Relaxed surfaces of Zr6SiGe (P-4)

Miller indices refer to the conventional cell with roughly a = 11.1 Å, c = 5.5 Å. A slab's termination, or an adsorbate's site, needn't be the most stable one. Unless it was free, the lattice is the bulk crystal's, which may come from another functional.

A (111) slab (12 Ge, 12 Si and 72 Zr atoms), relaxed in r2SCAN with the first 34 atoms held:
96
Lattice="12.3398 0 0 2.417 12.1008 0 0 0 28.1843" pbc="T T F"
Zr 3.299 8.007 11.728
Zr 7.998 11.342 11.978
Ge 5.276 11.939 12.444
Zr 9.303 2.967 12.502
Zr 8.446 8.047 12.49
Zr 0.94 1.9 12.754
Zr 4.202 2.369 12.81
Si 6.578 3.748 12.847
Si 10.048 5.748 12.777
Zr 12.506 7.119 13.046
Zr 10.854 9.977 13.106
Ge 13.771 9.642 13.175
Zr 2.323 5.041 13.29
Zr 5.749 9.376 13.421
Zr 10.547 0.223 13.493
Zr 7.197 1.118 13.681
Zr 5.466 6.149 13.748
Zr 11.582 4.196 14.512
Zr 3.391 11.207 14.493
Zr 8.201 5.058 14.741
Zr 3.102 7.939 14.802
Zr 4.097 0.214 15.01
Zr 10.28 7.392 15.099
Si 7.407 7.72 15.052
Zr 8.628 10.221 15.224
Ge 12.193 1.53 15.393
Zr 2.275 2.903 15.452
Zr 5.494 3.384 15.493
Ge 11.123 11.627 15.461
Zr 12.727 9.308 15.734
Zr 9.448 2.353 15.755
Si 3.573 5.422 15.797
Zr 13.222 6.025 16.206
Zr 5.581 9.36 16.457
Zr 7.883 1.078 7.848
Ge 5.211 1.914 7.963
Zr 11.759 5.199 8.068
Zr 10.859 9.931 8.155
Zr 6.624 4.342 8.332
Si 12.567 7.782 8.325
Zr 3.291 3.854 8.363
Si 9.013 5.661 8.431
Ge 3.822 11.68 8.61
Zr 13.302 11.952 8.633
Zr 2.672 9.129 8.847
Zr 8.281 11.428 8.929
Zr 4.797 6.984 8.971
Zr 0.636 2.26 9.088
Zr 9.52 3.064 9.348
Zr 7.905 8.065 9.303
Zr 3.357 1.076 9.97
Zr 1.664 6.162 10.055
Zr 5.518 9.921 10.108
Zr 10.614 7.053 10.239
Zr 6.564 2.23 10.529
Zr 12.709 9.421 10.609
Si 9.776 9.706 10.583
Zr 8.635 0.069 10.7
Zr 4.707 4.888 10.911
Ge 11.139 1.479 10.987
Ge 2.291 3.502 10.952
Zr 7.882 5.347 11.025
Zr 11.841 4.337 11.196
Zr 2.82 11.247 11.233
Si 6.006 7.453 11.339
Ge 2.836 9.907 16.901
Zr 6.021 6.108 16.977
Zr 6.909 0.971 17.082
Si 7.632 3.797 17.244
Zr 1.767 0.389 17.343
Si 4.151 1.774 17.29
Zr 13.298 12.036 17.251
Zr 10.095 5.176 17.543
Ge 11.411 7.659 17.641
Zr 8.439 7.952 17.598
Zr 12.193 3.043 17.734
Zr 10.556 10.332 18.024
Zr 3.321 7.389 18.121
Zr 3.079 4.184 18.238
Zr 7.169 11.219 18.166
Zr 9.236 2.237 18.879
Zr 13.275 9.301 18.981
Zr 5.794 3.046 19.11
Zr 12.938 5.921 19.323
Zr 4.077 10.369 19.288
Zr 6.15 8.216 19.382
Si 5.028 5.688 19.545
Zr 7.848 5.387 19.578
Zr 3.156 1.451 19.844
Zr 12.191 0.941 19.92
Ge 12.182 11.721 19.911
Ge 8.592 9.573 19.989
Zr 10.301 7.4 20.082
Zr 6.999 0.092 20.172
Si 1.208 3.352 20.205
Zr 10.91 4.19 20.389

A (201) slab (12 Ge, 12 Si and 72 Zr atoms), relaxed in r2SCAN with the first 38 atoms held:
96
Lattice="11.0655 0 0 0 15.5482 0 0 0 26.8672" pbc="T T F"
Zr 9.541 10.654 11.175
Zr 3.99 3.103 11.387
Zr 10.165 1.106 11.514
Zr 6.447 12.245 11.533
Zr 1.525 10.23 11.594
Zr 7.076 2.664 11.82
Zr 9.887 4.49 11.929
Zr 2.361 0.433 11.959
Zr 3.538 7.876 12.146
Zr 5.841 5.685 12.245
Zr 0.298 13.662 12.477
Zr 7.527 15.073 12.716
Ge 5.065 1.017 12.947
Zr 8.705 7.108 13.044
Si 8.803 12.653 12.967
Zr 1.179 3.188 13.213
Si 10.604 9.084 13.23
Zr 4.618 10.567 13.189
Ge 3.26 5.17 13.253
Ge 6.001 8.088 13.641
Si 2.263 11.995 13.616
Zr 4.33 13.924 13.63
Zr 0.901 6.654 13.712
Zr 7.95 10.067 13.825
Si 0.462 0.593 13.938
Ge 7.805 4.503 13.91
Zr 9.084 2.047 14.196
Zr 5.225 3.489 14.413
Zr 10.768 11.492 14.619
Zr 1.981 9.324 14.687
Zr 3.116 1.176 14.929
Zr 6.735 12.642 14.895
Zr 9.541 14.49 15.062
Zr 3.99 6.939 15.273
Zr 6.447 0.533 15.42
Zr 10.165 4.943 15.401
Zr 1.525 14.066 15.481
Zr 7.076 6.501 15.707
Zr 10.256 12.814 7.805
Zr 3.93 14.833 7.767
Zr 7.112 14.42 8.071
Zr 9.778 0.471 8.211
Zr 2.274 12.176 8.201
Zr 5.801 1.745 8.486
Zr 3.485 4.035 8.5
Zr 0.255 9.941 8.671
Zr 7.557 11.166 8.826
Ge 5.086 12.647 8.897
Si 8.857 8.818 9.136
Zr 8.802 3.173 9.222
Ge 3.189 1.375 9.334
Si 10.639 5.172 9.339
Zr 1.112 14.865 9.446
Zr 4.717 6.818 9.515
Ge 6.079 4.279 9.582
Si 2.284 8.232 9.672
Zr 8.126 6.189 9.879
Zr 0.91 2.822 9.966
Zr 4.239 10.188 9.989
Ge 7.806 0.668 10.093
Si 0.447 12.304 10.138
Zr 9.054 13.735 10.307
Zr 5.229 15.202 10.516
Zr 2.078 5.53 10.648
Zr 10.814 7.65 10.713
Zr 6.732 8.822 11.036
Zr 3.147 12.881 11.017
Zr 9.885 8.331 15.805
Zr 2.338 4.267 15.861
Zr 5.805 9.521 16.172
Zr 3.448 11.667 16.191
Zr 0.286 1.933 16.345
Zr 7.551 3.378 16.59
Ge 5.076 4.853 16.748
Si 8.801 0.931 16.792
Zr 1.271 6.945 16.894
Zr 4.596 14.369 16.908
Zr 8.524 10.987 16.983
Si 10.543 12.9 17.221
Ge 3.241 8.942 17.262
Zr 0.815 10.412 17.341
Zr 4.382 2.254 17.427
Si 2.312 0.233 17.482
Ge 5.968 12.008 17.567
Zr 7.864 14.001 17.664
Ge 7.777 8.351 17.808
Si 0.449 4.467 17.926
Zr 9.052 5.947 18.081
Zr 5.272 7.222 18.234
Zr 10.804 15.388 18.348
Zr 2.026 13.185 18.367
Zr 6.851 1.128 18.64
Zr 3.187 4.981 18.687
Zr 9.514 2.73 18.78
Zr 1.617 2.307 19.065
Zr 6.362 4.336 19.108

A (121) slab (12 Ge, 12 Si and 72 Zr atoms), relaxed in r2SCAN with the first 40 atoms held:
96
Lattice="12.3398 0 0 4.834 14.7777 0 0 0 26.6744" pbc="T T F"
Zr 9.834 7.396 11.168
Ge 10.868 14.206 11.167
Zr 1.425 0.221 11.389
Zr 5.774 8.449 11.416
Zr 11.991 5.342 11.565
Zr 12.473 11.913 11.61
Si 7.376 6.171 11.84
Zr 8.373 12.938 11.82
Zr 12.967 8.642 12.155
Zr 15.476 14.1 12.218
Zr 4.525 1.485 12.382
Si 3.906 4.244 12.379
Si 3.318 8.191 12.728
Si 7.152 10.607 12.741
Zr 7.875 0.689 12.832
Zr 1.53 2.941 12.833
Zr 10.025 10.28 12.796
Zr 6.631 3.605 12.944
Zr 15.187 10.891 12.913
Zr 10.608 2.511 13.028
Zr 5.239 6.341 13.635
Zr 9.194 5.279 13.698
Zr 2.02 5.895 13.82
Zr 7.946 8.164 13.844
Zr 5.494 12.679 13.794
Ge 12.527 0.64 13.948
Ge 13.516 13.007 13.948
Zr 10.599 13.347 13.911
Ge 11.938 4.605 14.292
Zr 11.327 7.412 14.324
Zr 5.211 9.505 14.46
Zr 2.909 0.212 14.573
Ge 8.451 2.675 14.834
Zr 12.251 10.642 14.835
Zr 3.842 3.467 15.056
Zr 8.191 11.695 15.083
Zr 14.408 8.588 15.232
Zr 10.056 0.382 15.278
Zr 5.956 1.406 15.487
Si 9.793 9.417 15.507
Ge 8.42 10.874 7.548
Zr 3.922 11.749 8
Zr 10.058 8.764 8.055
Zr 5.951 9.772 8.47
Si 1.514 0.931 8.702
Zr 10.653 5.634 8.718
Zr 13.027 10.874 8.651
Zr 7.003 12.919 8.838
Si 13.308 4.932 9.142
Si 4.783 7.327 9.062
Zr 7.608 7.007 9.151
Zr 10.289 12.189 9.187
Zr 16.357 14.328 9.192
Zr 12.683 7.592 9.26
Zr 4.095 0.351 9.351
Zr 13.02 13.954 9.436
Zr 3.099 9.395 9.938
Zr 12.023 2.608 10.017
Zr 2.837 3.052 9.986
Zr 6.686 1.985 10.13
Zr 5.529 4.951 10.256
Ge 11.123 9.748 10.321
Zr 8.206 10.04 10.288
Ge 14.944 12.14 10.341
Ge 9.526 1.368 10.466
Zr 8.995 4.224 10.742
Zr 2.843 6.275 10.763
Zr 5.305 11.697 10.921
Zr 15.402 11.918 15.792
Zr 13.003 2.555 15.938
Zr 6.828 4.658 15.938
Si 6.307 7.482 16.147
Si 5.726 11.455 16.338
Zr 10.302 3.92 16.447
Zr 12.431 13.579 16.409
Si 9.549 13.863 16.373
Zr 9.133 6.893 16.538
Zr 3.849 6.234 16.622
Zr 13.024 5.793 16.695
Zr 5.229 14.163 16.766
Zr 7.639 9.644 17.195
Zr 11.728 8.515 17.277
Zr 3.187 1.213 17.415
Zr 8.189 1.807 17.55
Zr 4.363 9.277 17.471
Zr 10.362 11.433 17.461
Ge 2.533 3.906 17.576
Ge 11.055 1.529 17.686
Zr 13.67 10.721 17.843
Zr 5.216 3.188 17.947
Ge 14.332 7.916 18.015
Zr 7.638 12.723 17.986
Zr 14.696 13.819 18.213
Zr 5.771 0.036 18.624
Zr 4.449 11.837 18.661
Si 12.242 12.715 19.063

A (211) slab (12 Ge, 12 Si and 72 Zr atoms), relaxed in r2SCAN with the first 32 atoms held:
96
Lattice="12.3398 0 0 -4.834 14.7777 0 0 0 25.6737" pbc="T T F"
Ge 1.241 4.879 11.167
Zr 7.129 9.059 11.42
Zr 7.903 12.108 11.426
Zr 4.158 4.802 11.5
Si 2.547 10.109 11.46
Zr 1.731 0.201 11.638
Zr 4.683 11.87 11.846
Ge 3.889 1.974 12.02
Zr -0.719 3.029 12.041
Zr 2.315 7.313 11.987
Zr 5.976 14.732 12.041
Si 5.188 7.219 12.305
Zr 9.492 7.355 12.608
Zr 0.089 9.293 12.594
Zr 0.875 14.763 12.713
Zr 8.498 2.098 12.833
Zr -1.404 12.424 12.993
Zr 7.014 5.259 13.211
Si 3.599 14.124 13.279
Zr 2.047 3.473 13.472
Zr -0.133 5.938 13.464
Ge 9.736 4.587 13.56
Si 6.605 10.745 13.572
Zr 4.149 9.412 13.67
Zr 1.977 11.856 13.681
Ge 0.401 1.201 13.869
Zr -3.044 10.122 13.95
Zr 5.398 2.93 14.208
Zr 7.855 13.183 14.27
Zr 3.146 0.529 14.467
Zr 3.966 6.021 14.507
Zr 6.845 8.013 14.49
Ge 3.852 1.659 7.662
Zr -2.102 8.8 7.797
Zr 6.684 1.255 7.918
Zr 9.11 5.936 7.945
Si 4.863 6.836 8.078
Zr -0.759 11.844 8.088
Zr 4.909 4.077 8.305
Zr 7.14 8.57 8.257
Zr 8.547 11.38 8.394
Ge 1.553 13.351 8.365
Zr -3.052 14.466 8.43
Si 7.637 3.747 8.581
Zr -0.418 4.152 9.013
Zr 2.452 6.091 9.037
Zr 3.251 11.335 9.017
Zr 6.015 13.594 9.317
Zr 0.937 9.209 9.467
Si 6.009 10.839 9.56
Ge -0.137 1.331 9.734
Zr 9.463 1.997 9.774
Zr 2.339 2.722 9.811
Zr 4.506 0.13 9.851
Zr 6.682 6.065 10.033
Si 9.009 7.576 9.964
Zr 4.359 8.604 10.071
Zr -0.663 6.923 10.33
Ge -2.041 12.719 10.271
Zr 2.98 14.43 10.548
Zr -2.044 9.957 10.602
Zr 9.391 4.77 10.741
Zr 6.392 2.671 10.794
Zr 0.711 11.997 10.772
Ge -1.185 8.133 14.823
Zr 10.311 0.578 15.088
Zr 4.75 12.291 15.093
Si 0.144 13.348 15.147
Zr 1.701 8.072 15.183
Zr -0.701 3.406 15.295
Zr 7.165 0.312 15.588
Ge 1.428 5.226 15.646
Zr 9.219 6.284 15.744
Zr -0.104 10.555 15.738
Zr 8.388 3.248 15.793
Si 2.812 10.464 15.9
Zr -2.341 12.482 16.149
Zr 3.329 3.328 16.434
Zr 6.173 5.356 16.444
Zr 7.041 10.516 16.358
Zr 1.022 1.043 16.586
Zr 4.605 8.446 16.666
Si 5.989 2.567 16.921
Zr -0.362 6.751 17.134
Zr -2.563 9.172 17.065
Zr 4.399 0.375 17.173
Zr 1.855 12.591 17.199
Zr 6.919 13.356 17.236
Ge 7.339 7.83 17.259
Si 4.272 13.948 17.263
Ge 10.348 4.467 17.565
Zr 10.556 1.74 17.74
Zr 2.651 6.396 17.725
Zr 1.614 9.346 17.995
Zr 4.455 11.246 18.032
Zr 0.741 3.785 18.063
